Relaxed point defects in Li3YN2 (Ia-3)

Each is one defect in a periodic cell, named by the atoms that it adds and removes. Nearby atoms may have rearranged, and its site needn't be the most stable one. Unless it was free, the lattice is the bulk crystal's, which may come from another functional.

N in place of one Li atom (Li47N33Y16, charge +1, atomic moments summing to 0.7 μB), loosely relaxed in r2SCAN:
96
Lattice="0 0 -10.4421 0 10.4421 0 10.4421 0 0" pbc="T T T"
N 5.175 0.087 -10.428
N 7.763 2.633 -10.352
N 7.848 7.847 -10.427
N 2.775 2.969 -10.138
Li 9.334 6.872 -9.483
Li 6.315 1.624 -9.384
Li 4.409 3.791 -9.378
Li 1.21 8.663 -9.372
Li 6.91 6.231 -9.35
Li 3.539 9.486 -9.317
Y 9.203 3.915 -9.189
Y 3.915 6.593 -9.226
Li 8.761 1.137 -9.061
Y 6.514 9.124 -9.127
Y 1.277 1.365 -9.019
Li 1.007 6.016 -9.032
N 2.458 3.437 -8.819
Li 6.581 3.844 -8.725
Li 9.367 9.197 -8.737
Li 4.118 1.287 -8.64
N 2.635 4.78 -8.446
N 7.834 5.132 -7.853
N 0.13 7.645 -7.906
N 2.605 0.011 -7.792
N 10.206 2.414 -7.773
N 5.333 2.643 -7.815
N 5.215 7.798 -7.812
N 7.833 10.31 -7.739
Li 0.993 3.804 -7.048
Li 6.252 6.269 -6.999
Li 4.136 9.259 -6.898
Li 9.337 0.996 -6.779
Y 3.874 3.803 -6.589
Y 9.111 6.491 -6.586
Y 6.524 1.259 -6.486
Y 1.29 9.083 -6.546
Li 9.116 3.448 -6.398
Li 6.778 4.099 -6.385
Li 1.501 6.286 -6.446
Li 6.421 8.727 -6.314
Li 8.711 9.341 -6.257
Li 3.475 0.956 -6.235
Li 1.052 1.555 -6.167
Li 4.21 6.959 -6.221
N 0.048 5.214 -5.323
N 5.133 5.212 -5.315
N 2.629 7.751 -5.312
N 5.142 0.006 -5.191
N 2.577 2.556 -5.218
N 7.771 2.612 -5.168
N 7.852 7.813 -5.194
N 10.409 10.405 -5.178
Li 8.736 4.202 -4.173
Li 3.47 6.209 -4.2
Li 1.123 6.924 -4.219
Li 4.04 1.66 -4.087
Li 6.368 3.534 -4.121
Li 9.271 8.801 -4.144
Li 1.674 1.134 -3.954
Y 6.484 6.527 -3.955
Li 6.817 9.334 -3.976
Y 9.109 1.342 -3.854
Y 1.298 3.925 -3.917
Y 3.85 9.135 -3.898
Li 9.294 6.474 -3.62
Li 6.263 1.167 -3.509
Li 4.136 4.074 -3.546
Li 0.985 9.369 -3.533
N 7.842 5.227 -2.704
N 10.406 7.883 -2.687
N 7.785 0.052 -2.559
N 5.192 2.644 -2.573
N 2.633 5.263 -2.643
N 5.279 7.947 -2.635
N 2.612 0.083 -2.535
N 0.041 2.616 -2.531
Li 9.427 4.162 -1.767
Li 0.937 1.091 -1.662
Li 4.147 6.554 -1.749
Li 6.28 9.38 -1.662
Y 1.296 6.618 -1.397
Y 6.565 3.971 -1.321
Y 9.133 9.173 -1.298
Y 3.857 1.451 -1.216
Li 8.768 6.319 -1.229
Li 6.849 1.13 -1.126
Li 3.622 4.394 -1.119
Li 6.374 6.979 -1.087
Li 4.08 8.928 -1.09
Li 1.708 9.459 -1.089
Li 9.246 1.709 -0.971
Li 1.152 3.757 -0.902
N 10.318 5.313 -0.18
N 5.257 5.384 -0.111
N 2.669 7.907 -0.086
N 0.066 0.05 -0.018

N in place of one Li atom (Li47N33Y16, charge -1, atomic moments summing to 0.7 μB), loosely relaxed in r2SCAN:
96
Lattice="0 0 -10.4421 0 10.4421 0 10.4421 0 0" pbc="T T T"
N 10.33 5.34 -10.4
N 10.405 10.394 -10.375
Li 1.489 4.064 -10.044
Li 6.396 1.636 -9.384
Li 3.873 3.436 -9.439
Li 9.282 6.904 -9.405
Li 1.118 8.774 -9.428
Li 8.803 1.058 -9.297
Li 6.894 6.245 -9.344
Y 3.916 6.505 -9.256
Li 3.541 9.321 -9.301
Y 1.313 1.304 -9.153
Y 9.074 3.904 -9.118
Y 6.543 9.084 -9.123
Li 4.185 1.066 -8.828
Li 6.199 4.057 -8.823
Li 1.028 6.362 -8.764
Li 9.374 9.3 -8.786
N 2.641 4.647 -8.48
N 5.192 2.554 -7.903
N 10.376 7.814 -7.857
N 2.634 10.413 -7.872
N 10.375 2.559 -7.826
N 7.732 5.203 -7.838
N 5.159 7.81 -7.839
N 7.845 10.43 -7.848
N 2.59 5.614 -7.488
Li 1.183 3.934 -7.182
Li 9.337 1.128 -6.921
Li 6.172 6.324 -6.914
Li 4.17 9.324 -6.932
Y 6.514 1.29 -6.566
Y 3.911 3.862 -6.554
Y 1.297 9.097 -6.578
Y 9.056 6.518 -6.543
Li 3.819 6.944 -6.466
Li 3.508 1.053 -6.428
Li 6.905 4.134 -6.381
Li 8.755 9.35 -6.409
Li 1.084 1.628 -6.282
Li 6.325 8.741 -6.275
Li 9.334 3.531 -6.236
Li 1.466 6.273 -6.122
N 2.582 2.577 -5.297
N 5.199 10.41 -5.272
N 10.436 10.411 -5.27
N 7.807 2.602 -5.248
N 5.256 5.124 -5.227
N 10.373 5.256 -5.164
N 2.545 7.812 -5.2
N 7.8 7.865 -5.235
Li 3.987 1.646 -4.176
Li 6.357 3.517 -4.213
Li 3.567 6.283 -4.168
Li 9.298 8.724 -4.191
Li 1.588 1.057 -4.077
Li 6.869 9.337 -4.052
Y 9.079 1.246 -3.959
Li 8.809 4.071 -3.964
Li 1.208 6.907 -4.032
Y 1.297 3.917 -3.932
Y 6.547 6.501 -3.933
Y 3.901 9.103 -3.947
Li 6.253 1.141 -3.572
Li 4.197 4.098 -3.631
Li 9.399 6.335 -3.556
Li 1.071 9.286 -3.607
N 10.345 2.604 -2.766
N 2.607 0.017 -2.7
N 5.192 2.62 -2.699
N 2.641 5.295 -2.71
N 7.867 5.235 -2.608
N 0.017 7.841 -2.645
N 5.23 7.807 -2.627
N 7.767 10.41 -2.608
Li 4.204 6.279 -1.767
Li 6.289 9.23 -1.651
Li 1.244 1.668 -1.643
Li 9.608 4.06 -1.594
Y 3.98 1.219 -1.375
Y 6.564 3.875 -1.354
Li 3.347 3.969 -1.385
Y 1.301 6.535 -1.318
Y 9.123 9.116 -1.325
Li 1.609 9.521 -1.207
Li 6.936 0.998 -1.123
Li 9.305 1.653 -1.121
Li 8.757 6.25 -1.127
Li 6.4 6.843 -1.098
Li 4.051 8.697 -1.103
N 2.584 2.458 -0.195
N 5.354 5.285 -0.061
N 7.841 2.543 -0.012
N 7.822 7.802 -0.027
N 2.595 7.859 -0.021
N 5.253 10.378 -0.001

N in place of one Y atom (Li48N33Y15, charge +2), loosely relaxed in r2SCAN:
96
Lattice="0 0 -10.4421 0 10.4421 0 10.4421 0 0" pbc="T T T"
N 0.478 0.003 -10.359
N 5.187 5.144 -10.39
N 7.728 2.497 -10.315
N 2.045 1.744 -10.2
N 1.495 0.589 -9.713
Li 3.631 9.405 -9.496
Li 6.089 1.647 -9.425
Li 9.392 6.874 -9.43
Li 1.292 8.588 -9.426
Li 3.99 3.787 -9.236
Li 6.889 6.296 -9.212
Y 3.884 6.532 -9.17
Li 8.731 1.211 -9.059
Y 9.054 3.937 -9.091
Y 6.578 9.169 -9.148
Li 1.017 5.87 -8.918
Li 3.657 1.315 -8.749
Li 1.48 3.155 -8.708
Li 6.252 3.985 -8.688
N 2.03 0.008 -8.627
Li 9.397 9.146 -8.589
N 2.594 5.037 -7.985
N 0.173 7.685 -7.862
N 5.269 7.823 -7.864
N 5.009 2.498 -7.845
N 10.277 2.761 -7.669
N 7.744 5.207 -7.736
N 7.94 10.352 -7.746
Li 9.517 1.095 -6.911
Li 6.281 6.366 -6.899
Li 0.871 4.212 -6.717
Li 1.722 6.46 -6.701
Li 4.393 9.108 -6.696
Y 1.327 9.217 -6.7
Y 6.582 1.34 -6.568
Y 3.845 3.926 -6.5
Y 9.159 6.534 -6.497
Li 1.13 1.849 -6.433
Li 6.624 8.806 -6.365
Li 9.105 3.516 -6.263
Li 4.171 6.868 -6.29
Li 3.819 1.204 -6.198
Li 6.832 4.256 -6.214
Li 8.842 9.448 -6.187
N 2.703 7.939 -5.417
N 5.253 0.003 -5.307
N 0.048 10.424 -5.279
N 2.577 2.557 -5.225
N 5.199 5.282 -5.228
N 7.92 7.895 -5.17
N 7.704 2.643 -5.079
N 10.425 5.27 -5.103
Li 1.207 6.901 -4.296
Li 1.667 1.03 -4.229
Li 3.587 6.324 -4.17
Li 6.324 3.629 -4.071
Li 3.902 1.747 -3.957
Li 8.741 4.197 -3.995
Li 9.292 8.802 -4.044
Li 6.911 9.424 -4.042
Y 9.166 1.35 -3.92
Y 6.558 6.581 -3.907
Y 3.952 9.197 -3.935
Y 1.312 3.907 -3.847
Li 1.069 9.338 -3.682
Li 6.312 1.319 -3.571
Li 4.177 4.178 -3.632
Li 9.413 6.45 -3.559
N 2.645 0.12 -2.696
N 2.698 5.308 -2.696
N 0.068 7.949 -2.591
N 5.31 7.932 -2.618
N 7.943 0.036 -2.538
N 5.105 2.724 -2.542
N 10.392 2.662 -2.51
N 7.827 5.284 -2.546
Li 1.078 1.202 -1.675
Li 9.425 4.261 -1.703
Li 4.055 6.669 -1.733
Li 6.478 9.248 -1.687
Li 3.86 4.408 -1.402
Y 1.32 6.499 -1.35
Li 1.867 9.268 -1.373
Y 3.865 1.307 -1.266
Y 6.57 3.894 -1.25
Li 8.774 6.373 -1.151
Y 9.321 9.247 -1.203
Li 6.871 0.985 -1.062
Li 9.108 1.857 -1.136
Li 6.441 6.872 -1.095
Li 4.293 8.838 -1.102
Li 0.904 3.437 -0.777
N 2.764 7.84 -0.195
N 10.338 5.225 -0.086
N 5.214 10.42 -0.075
N 7.929 7.901 -0.01

N in place of one Y atom (Li48N33Y15, charge -2, atomic moments summing to 1.3 μB), loosely relaxed in r2SCAN:
96
Lattice="0 0 -10.4421 0 10.4421 0 10.4421 0 0" pbc="T T T"
N 7.899 7.802 -10.352
N 1.189 0.43 -10.27
N 7.742 2.598 -10.298
Li 5.906 1.638 -9.353
Li 9.409 6.899 -9.371
Li 2.861 1.281 -9.281
Li 4.176 3.635 -9.331
Li 3.667 9.512 -9.264
Li 1.806 3.95 -9.166
Li 6.939 6.276 -9.225
Li 1.426 8.902 -9.209
Y 9.164 3.961 -9.109
Y 3.951 6.577 -9.135
Y 6.556 9.159 -9.119
Li 8.624 1.33 -8.837
Li 1.104 6.279 -8.752
Li 6.43 3.975 -8.731
Li 9.297 9.155 -8.598
Li 0.948 1.124 -8.317
N 2.665 5.238 -7.868
N 10.174 2.532 -7.818
N 7.836 5.21 -7.75
N 0.049 7.772 -7.841
N 5.253 7.876 -7.784
N 2.532 10.312 -7.788
N 5.285 2.716 -7.729
N 7.846 10.343 -7.711
Li 4.151 9.387 -6.884
Li 6.316 6.417 -6.816
Li 3.329 1.253 -6.666
Li 1.15 3.307 -6.7
Li 9.594 1.121 -6.595
Y 6.548 1.319 -6.479
Y 3.95 4.006 -6.497
Y 9.159 6.522 -6.478
Li 1.64 6.107 -6.361
Y 1.285 9.077 -6.441
Li 9.186 3.531 -6.315
Li 6.841 4.162 -6.345
Li 4.067 6.969 -6.303
Li 6.411 8.821 -6.286
Li 8.735 9.412 -6.202
N 2.597 2.69 -5.258
N 5.268 5.284 -5.166
N 2.642 7.765 -5.191
N 7.841 7.85 -5.191
N 7.827 2.624 -5.119
N 10.416 5.257 -5.055
N 10.317 10.293 -5.062
N 5.31 10.414 -5.147
Li 1.612 1.044 -4.475
Li 4.012 1.649 -4.242
Li 6.383 3.573 -4.127
Li 3.593 6.293 -4.1
Li 1.202 6.876 -4.11
Li 9.317 8.72 -4.136
Li 8.797 4.157 -4.022
Li 6.874 9.395 -4.036
Y 3.92 9.131 -3.902
Y 9.119 1.311 -3.786
Y 1.329 3.916 -3.825
Y 6.576 6.562 -3.839
Li 6.284 1.194 -3.522
Li 4.182 4.113 -3.545
Li 9.426 6.337 -3.5
Li 1.007 9.372 -3.502
N 2.569 0.102 -2.759
N 5.246 2.681 -2.673
N 2.675 5.309 -2.631
N 10.422 7.825 -2.598
N 5.277 7.897 -2.551
N 7.77 0.012 -2.527
N 10.416 2.659 -2.462
N 7.906 5.243 -2.537
Li 1.165 1.245 -1.797
Li 9.472 4.182 -1.652
Li 4.185 6.476 -1.672
Li 6.245 9.399 -1.691
Y 3.944 1.391 -1.387
Y 6.555 3.925 -1.285
Y 1.362 6.579 -1.279
Y 9.089 9.095 -1.307
Li 1.882 9.441 -1.178
Li 3.616 4.269 -1.145
Li 8.815 6.284 -1.084
Li 6.913 1.048 -0.993
Li 6.417 6.91 -0.999
Li 4.215 8.794 -0.993
Li 9.272 1.785 -0.923
Li 1.22 3.54 -0.913
N 0.064 10.381 -0.154
N 2.878 2.828 -0.074
N 5.244 10.411 -0.092
N 0.025 5.272 -0.007
N 5.328 5.346 -0.01
N 2.71 7.912 -0.034

N in place of one Y atom (Li48N33Y15, charge -4), loosely relaxed in r2SCAN:
96
Lattice="0 0 -10.4421 0 10.4421 0 10.4421 0 0" pbc="T T T"
N 2.775 2.519 -10.433
N 7.631 2.578 -10.411
N 10.347 0.946 -9.612
Li 8.434 0.927 -9.523
Li 6.065 1.651 -9.477
Li 9.325 6.913 -9.424
Li 1.155 8.863 -9.427
Li 3.509 9.611 -9.406
Li 3.715 3.762 -9.266
Li 6.901 6.218 -9.311
Y 6.556 9.084 -9.223
Y 9.212 3.742 -9.055
Y 3.91 6.662 -9.142
Li 3.752 1.444 -8.811
Li 1.39 1.777 -8.765
Li 6.273 3.978 -8.79
Li 1.066 6.135 -8.789
Li 9.462 9.439 -8.82
N 0.037 7.838 -7.906
N 7.829 10.363 -7.856
N 2.768 0.014 -7.758
N 5.161 2.615 -7.8
N 7.824 5.181 -7.822
N 5.304 7.833 -7.813
N 2.751 5.371 -7.713
Li 9.705 1.13 -7.637
N 0.048 2.859 -7.486
Li 4.284 9.383 -7.014
Li 1.187 4.194 -6.936
Li 6.315 6.369 -6.913
Y 6.645 1.377 -6.596
Y 9.186 6.537 -6.563
Y 1.394 9.19 -6.594
Y 3.963 3.959 -6.455
Li 3.687 1.116 -6.423
Li 6.533 8.824 -6.435
Li 8.884 9.467 -6.4
Li 6.95 4.205 -6.312
Li 1.723 6.385 -6.345
Li 4.064 6.899 -6.344
Li 1.188 1.756 -6.187
Li 9.348 3.522 -6.147
N 5.342 0.07 -5.276
N 7.893 7.887 -5.271
N 5.309 5.262 -5.201
N 2.644 7.829 -5.238
N 2.703 2.681 -5.056
N 7.785 2.685 -5.099
N 0.02 5.365 -5.077
N 0.071 10.361 -5.15
Li 4.158 1.684 -4.189
Li 9.4 8.771 -4.24
Li 6.94 9.467 -4.237
Li 6.35 3.638 -4.13
Li 1.217 6.914 -4.14
Li 8.747 4.15 -3.972
Li 3.644 6.351 -4.02
Y 3.983 9.156 -4.022
Y 9.172 1.296 -3.916
Y 6.602 6.587 -3.921
Y 1.304 3.954 -3.81
Li 1.666 1.146 -3.729
Li 6.375 1.266 -3.655
Li 1.143 9.288 -3.691
Li 4.095 4.038 -3.552
Li 9.463 6.381 -3.536
N 5.237 2.662 -2.675
N 5.178 7.79 -2.661
N 0.099 7.873 -2.666
N 7.74 10.413 -2.741
N 10.429 2.596 -2.564
N 7.86 5.247 -2.598
N 2.668 5.287 -2.594
N 2.712 10.319 -2.625
Li 6.184 9.317 -1.792
Li 4.125 6.379 -1.658
Li 9.458 4.068 -1.621
Y 3.954 1.297 -1.37
Y 9.005 9.041 -1.428
Li 1.556 9.281 -1.419
Y 6.494 3.938 -1.307
Y 1.28 6.534 -1.294
Li 6.908 1.045 -1.214
Li 3.952 8.831 -1.205
Li 3.545 4.119 -1.144
Li 8.691 6.172 -1.058
Li 6.29 6.886 -1.079
Li 9.346 1.683 -0.947
Li 1.117 1.298 -0.753
Li 1.208 3.642 -0.413
N 7.763 7.688 -0.071
N 2.569 7.926 -0.06
N 5.269 10.367 -0.147
N 10.025 10.361 -0.113
N 10.322 5.248 -0.024
N 5.17 5.318 -0.037

N in place of one Y atom (Li48N33Y15, charge +1, atomic moments summing to 0.7 μB), loosely relaxed in r2SCAN:
96
Lattice="0 0 -10.4421 0 10.4421 0 10.4421 0 0" pbc="T T T"
N 5.169 5.145 -10.398
N 0.473 10.433 -10.392
N 7.726 2.502 -10.31
N 2.108 1.815 -10.228
N 1.543 0.591 -9.733
Li 3.577 9.456 -9.516
Li 6.082 1.64 -9.422
Li 9.403 6.892 -9.437
Li 1.302 8.63 -9.42
Li 3.928 3.773 -9.247
Li 6.885 6.312 -9.19
Y 3.896 6.546 -9.162
Li 8.773 1.187 -9.089
Y 9.044 3.94 -9.09
Y 6.58 9.161 -9.143
Li 1.025 5.851 -8.921
Li 3.615 1.344 -8.743
Li 1.432 3.046 -8.73
Li 6.224 3.989 -8.702
Li 9.429 9.193 -8.607
N 2.023 0.036 -8.545
N 2.604 5.057 -7.962
N 0.164 7.69 -7.866
N 5.306 7.797 -7.854
N 5.009 2.503 -7.84
N 10.252 2.784 -7.66
N 7.74 5.204 -7.731
N 7.935 10.362 -7.735
Li 9.514 1.108 -6.911
Li 6.291 6.354 -6.888
Li 0.878 4.21 -6.733
Li 1.73 6.48 -6.707
Li 4.369 9.097 -6.732
Y 1.333 9.23 -6.697
Y 6.57 1.348 -6.575
Li 1.144 1.819 -6.479
Y 3.853 3.918 -6.504
Y 9.154 6.537 -6.507
Li 6.614 8.801 -6.362
Li 4.186 6.86 -6.288
Li 3.799 1.194 -6.223
Li 9.11 3.536 -6.248
Li 6.832 4.247 -6.217
Li 8.844 9.448 -6.189
N 2.721 7.925 -5.416
N 5.248 0.003 -5.313
N 0.034 10.431 -5.263
N 2.572 2.565 -5.233
N 5.203 5.272 -5.222
N 7.916 7.89 -5.169
N 7.696 2.645 -5.078
N 10.415 5.272 -5.105
Li 1.201 6.908 -4.296
Li 1.659 1.031 -4.237
Li 3.579 6.315 -4.173
Li 6.309 3.629 -4.076
Li 3.895 1.744 -3.965
Li 8.736 4.186 -3.978
Li 9.288 8.799 -4.037
Y 3.957 9.178 -3.95
Li 6.913 9.425 -4.04
Y 9.168 1.348 -3.908
Y 6.567 6.578 -3.908
Y 1.303 3.91 -3.849
Li 1.072 9.343 -3.662
Li 6.315 1.32 -3.561
Li 4.169 4.172 -3.631
Li 9.415 6.444 -3.559
N 2.65 0.107 -2.726
N 2.69 5.3 -2.698
N 0.067 7.929 -2.609
N 5.31 7.916 -2.621
N 7.939 0.037 -2.538
N 5.101 2.729 -2.545
N 10.391 2.672 -2.512
N 7.824 5.282 -2.546
Li 9.426 4.257 -1.682
Li 4.059 6.647 -1.725
Li 6.483 9.239 -1.679
Li 1.094 1.213 -1.643
Li 3.845 4.379 -1.405
Y 1.32 6.511 -1.363
Y 3.872 1.282 -1.272
Li 1.856 9.325 -1.316
Y 6.565 3.89 -1.242
Li 8.781 6.381 -1.156
Y 9.336 9.256 -1.207
Li 6.885 0.978 -1.052
Li 9.139 1.843 -1.108
Li 6.448 6.87 -1.092
Li 4.302 8.813 -1.094
Li 0.937 3.437 -0.765
N 2.767 7.831 -0.194
N 10.337 5.243 -0.085
N 5.235 10.4 -0.089
N 7.929 7.9 -0.008

N in place of one Y atom (Li48N33Y15, charge -1, atomic moments summing to 0.7 μB), loosely relaxed in r2SCAN:
96
Lattice="0 0 -10.4421 0 10.4421 0 10.4421 0 0" pbc="T T T"
N 2.683 2.695 -10.361
N 5.258 5.301 -10.385
N 7.905 7.879 -10.356
N 7.729 2.576 -10.328
Li 3.468 9.647 -9.466
Li 6.155 1.67 -9.392
Li 9.412 6.903 -9.404
Li 4.041 3.734 -9.317
Li 1.403 8.756 -9.22
Y 9.1 3.963 -9.13
Li 6.889 6.337 -9.116
Y 3.919 6.61 -9.1
Y 6.508 9.171 -9.107
Li 1.642 3.823 -9.019
Li 8.748 1.305 -8.876
Li 3.769 1.423 -8.763
Li 6.312 4.016 -8.677
Li 1.065 6.178 -8.747
Li 1.329 1.312 -8.634
Li 9.215 9.084 -8.514
N 10.29 2.574 -7.929
N 2.674 5.186 -7.869
N 0.073 7.762 -7.889
N 5.157 2.595 -7.825
N 5.326 7.784 -7.763
N 2.629 10.32 -7.793
N 7.81 5.185 -7.692
N 7.861 10.365 -7.74
Li 4.177 9.304 -6.995
Li 6.309 6.363 -6.779
Li 9.826 1.085 -6.739
Li 1.18 3.239 -6.665
Y 6.539 1.336 -6.518
Y 3.943 3.943 -6.49
Y 9.16 6.55 -6.465
Y 1.311 9.094 -6.496
Li 3.384 1.132 -6.441
Li 9.161 3.523 -6.356
Li 1.657 6.104 -6.359
Li 4.098 6.918 -6.259
Li 6.431 8.783 -6.273
Li 6.874 4.206 -6.218
Li 8.725 9.478 -6.161
N 2.576 2.692 -5.219
N 2.632 7.759 -5.208
N 5.339 10.408 -5.171
N 7.761 2.675 -5.117
N 5.254 5.245 -5.142
N 7.865 7.864 -5.148
N 10.322 10.323 -5.109
N 10.393 5.319 -5.01
Li 1.559 1.061 -4.541
Li 3.856 1.647 -4.055
Li 6.309 3.556 -4.082
Li 3.562 6.283 -4.062
Li 1.166 6.912 -4.132
Li 9.304 8.779 -4.088
Li 8.748 4.2 -4.004
Li 6.888 9.401 -4.032
Y 9.082 1.339 -3.854
Y 3.941 9.134 -3.941
Y 1.292 3.938 -3.82
Y 6.551 6.572 -3.829
Li 1.014 9.401 -3.608
Li 6.196 1.181 -3.54
Li 4.137 4.09 -3.516
Li 9.384 6.427 -3.493
N 2.572 0.15 -2.881
N 5.156 2.64 -2.557
N 2.659 5.265 -2.593
N 7.811 0.014 -2.522
N 10.343 2.686 -2.491
N 7.848 5.287 -2.494
N 0.013 7.916 -2.549
N 5.255 7.884 -2.536
Li 1.125 1.256 -1.977
Li 9.418 4.246 -1.665
Li 6.296 9.345 -1.669
Li 4.159 6.43 -1.638
Li 1.9 9.312 -1.424
Y 3.817 1.31 -1.278
Y 1.335 6.551 -1.281
Y 9.137 9.182 -1.277
Y 6.511 3.932 -1.243
Li 6.813 1.066 -1.081
Li 3.521 4.157 -1.147
Li 8.779 6.346 -1.079
Li 9.158 1.875 -1.046
Li 6.426 6.89 -0.988
Li 4.256 8.737 -0.995
Li 1.092 3.527 -0.845
N 0.343 0.115 -0.27
N 2.689 7.917 -0.09
N 5.212 10.422 -0.069
N 1.531 0.344 -0.035
N 10.394 5.289 -0.019

N in place of one Y atom (Li48N33Y15, charge -3, atomic moments summing to 0.7 μB), relaxed in r2SCAN:
96
Lattice="0 0 -10.4421 0 10.4421 0 10.4421 0 0" pbc="T T T"
N 10.27 5.464 -10.432
N 2.521 7.954 -10.435
N 2.849 2.616 -10.309
N 0.244 0.611 -10.023
Li 4.229 3.71 -9.465
Li 9.269 7.044 -9.472
Li 1.055 8.922 -9.487
Li 6.299 1.619 -9.437
Li 6.847 6.26 -9.318
Li 3.467 9.627 -9.337
Li 8.819 1.241 -9.237
Y 3.873 6.639 -9.158
Y 6.556 9.125 -9.199
Li 1.758 3.854 -9.099
Y 9.205 3.953 -9.14
Li 9.446 9.474 -8.858
Li 1.412 1.399 -8.782
Li 1.01 6.415 -8.848
Li 3.81 1.527 -8.735
Li 6.41 4.021 -8.746
N 7.898 0.045 -7.928
N 10.379 7.94 -7.899
N 5.279 2.692 -7.835
N 7.81 5.211 -7.831
N 2.602 5.312 -7.815
N 5.246 7.851 -7.824
N 2.719 0.129 -7.682
N 0.074 2.783 -7.737
Li 4.215 9.398 -6.999
Li 9.594 1.17 -6.949
Li 6.306 6.389 -6.907
Li 1.031 4.199 -6.812
Y 6.614 1.348 -6.595
Y 9.154 6.539 -6.591
Y 1.352 9.202 -6.607
Y 3.923 3.956 -6.543
Li 8.825 9.361 -6.538
Li 1.392 1.745 -6.363
Li 6.895 4.172 -6.367
Li 1.709 6.354 -6.387
Li 6.377 8.778 -6.359
Li 3.696 1.077 -6.296
Li 9.324 3.537 -6.278
Li 4.065 6.93 -6.337
N 5.314 0.003 -5.293
N 5.256 5.247 -5.252
N 2.606 7.815 -5.27
N 7.813 7.841 -5.32
N 10.391 10.381 -5.264
N 7.846 2.647 -5.212
N 0.017 5.25 -5.21
N 2.71 2.687 -5.105
Li 9.38 8.717 -4.368
Li 1.188 6.854 -4.199
Li 6.919 9.409 -4.241
Li 4.058 1.661 -4.098
Li 6.389 3.538 -4.15
Li 8.768 4.088 -4.056
Li 3.6 6.322 -4.062
Y 3.959 9.118 -4.019
Y 9.116 1.251 -3.93
Y 6.565 6.524 -3.939
Y 1.306 3.923 -3.834
Li 1.595 1.153 -3.696
Li 1.117 9.237 -3.664
Li 6.268 1.126 -3.621
Li 4.115 4.021 -3.57
Li 9.434 6.277 -3.599
N 0.002 7.784 -2.815
N 5.25 2.589 -2.675
N 7.852 5.161 -2.659
N 5.157 7.746 -2.662
N 2.736 10.344 -2.651
N 7.683 10.375 -2.741
N 0.025 2.501 -2.634
N 2.637 5.296 -2.639
Li 4.146 6.275 -1.717
Li 6.123 9.299 -1.746
Li 9.491 3.947 -1.618
Y 8.912 8.883 -1.575
Y 3.943 1.303 -1.297
Y 6.504 3.9 -1.323
Y 1.25 6.598 -1.335
Li 1.51 9.629 -1.271
Li 6.949 1.025 -1.208
Li 3.865 8.785 -1.211
Li 9.452 1.457 -1.056
Li 3.209 4.128 -1.109
Li 8.644 6.116 -1.078
Li 6.212 6.887 -1.051
Li 1.171 2.233 -0.854
N 10.124 10.085 -0.305
N 7.676 7.712 -0.09
N 5.298 10.409 -0.107
N 7.839 2.6 -0.02
N 5.221 5.301 -0.016

Li in place of one N atom (Li49N31Y16, charge +2), relaxed in r2SCAN:
96
Lattice="0 0 -10.4421 0 10.4421 0 10.4421 0 0" pbc="T T T"
N 7.751 2.579 -10.4
Li 4.073 3.467 -9.476
Li 6.975 6.2 -9.453
Li 9.34 6.9 -9.451
Li 6.243 1.65 -9.439
Li 3.602 9.398 -9.412
Li 1.68 4.17 -9.329
Y 3.978 6.431 -9.281
Li 1.249 8.706 -9.303
Li 8.569 1.153 -9.156
Y 9.126 3.933 -9.174
Y 1.303 1.328 -9.107
Y 6.486 9.095 -9.145
Li 6.307 3.981 -8.861
Li 4.119 1.103 -8.806
Li 1.065 6.345 -8.832
Li 9.265 9.204 -8.574
N 5.135 2.583 -7.925
N 7.793 5.246 -7.895
N 2.571 5.296 -7.908
N 0.068 7.836 -7.875
N 2.587 10.326 -7.883
N 10.426 2.617 -7.84
N 5.061 7.857 -7.829
N 7.78 10.402 -7.784
Li 2.993 7.987 -7.54
Li 6.267 6.382 -7.044
Li 1.024 4.122 -6.933
Li 9.295 1.223 -6.835
Li 4.262 9.509 -6.814
Y 6.461 1.354 -6.55
Y 3.858 3.929 -6.616
Y 9.099 6.589 -6.579
Y 1.147 9.256 -6.462
Li 3.411 1.135 -6.442
Li 6.862 4.212 -6.419
Li 1.591 6.317 -6.424
Li 9.233 3.625 -6.327
Li 6.373 8.779 -6.316
Li 0.993 1.814 -6.24
Li 4.199 6.797 -6.217
Li 8.637 9.504 -6.213
N 2.599 7.839 -5.41
N 2.535 2.63 -5.289
N 7.792 2.687 -5.279
N 5.196 5.217 -5.293
N 10.413 5.289 -5.267
N 5.166 0.034 -5.224
N 10.334 0.13 -5.178
N 7.812 7.9 -5.238
Li 6.293 3.542 -4.257
Li 3.986 1.679 -4.206
Li 1.123 6.981 -4.224
Li 1.613 1.117 -4.149
Li 8.726 4.237 -4.118
Li 3.504 6.282 -4.135
Li 9.15 8.849 -4.072
Li 6.787 9.371 -4.058
Y 6.516 6.54 -3.975
Y 3.835 9.132 -3.964
Y 9.03 1.407 -3.873
Y 1.273 3.97 -3.946
Li 6.175 1.122 -3.567
Li 4.122 4.073 -3.632
Li 9.354 6.46 -3.611
Li 0.908 9.458 -3.495
N 2.524 0.055 -2.696
N 5.16 2.62 -2.693
N 2.626 5.26 -2.667
N 5.202 7.85 -2.665
N 10.386 2.709 -2.585
N 7.857 5.295 -2.64
N 10.404 7.911 -2.622
N 7.785 10.403 -2.61
Li 1.131 1.333 -1.812
Li 9.429 4.254 -1.752
Li 4.189 6.336 -1.801
Li 6.292 9.25 -1.7
Y 3.889 1.294 -1.36
Y 6.561 3.875 -1.415
Y 1.318 6.57 -1.356
Li 3.57 4.127 -1.267
Y 9.113 9.175 -1.291
Li 1.827 9.336 -1.263
Li 8.785 6.373 -1.232
Li 6.425 6.847 -1.179
Li 6.87 0.998 -1.125
Li 9.2 1.904 -1.094
Li 1.115 3.611 -1.062
Li 4.158 8.699 -1.09
N 5.262 5.169 -0.131
N 2.554 2.593 -0.024
N 0.005 5.255 -0.045
N 7.831 7.829 -0.047
N 2.65 7.861 -0.015
N 5.201 10.417 -0.029
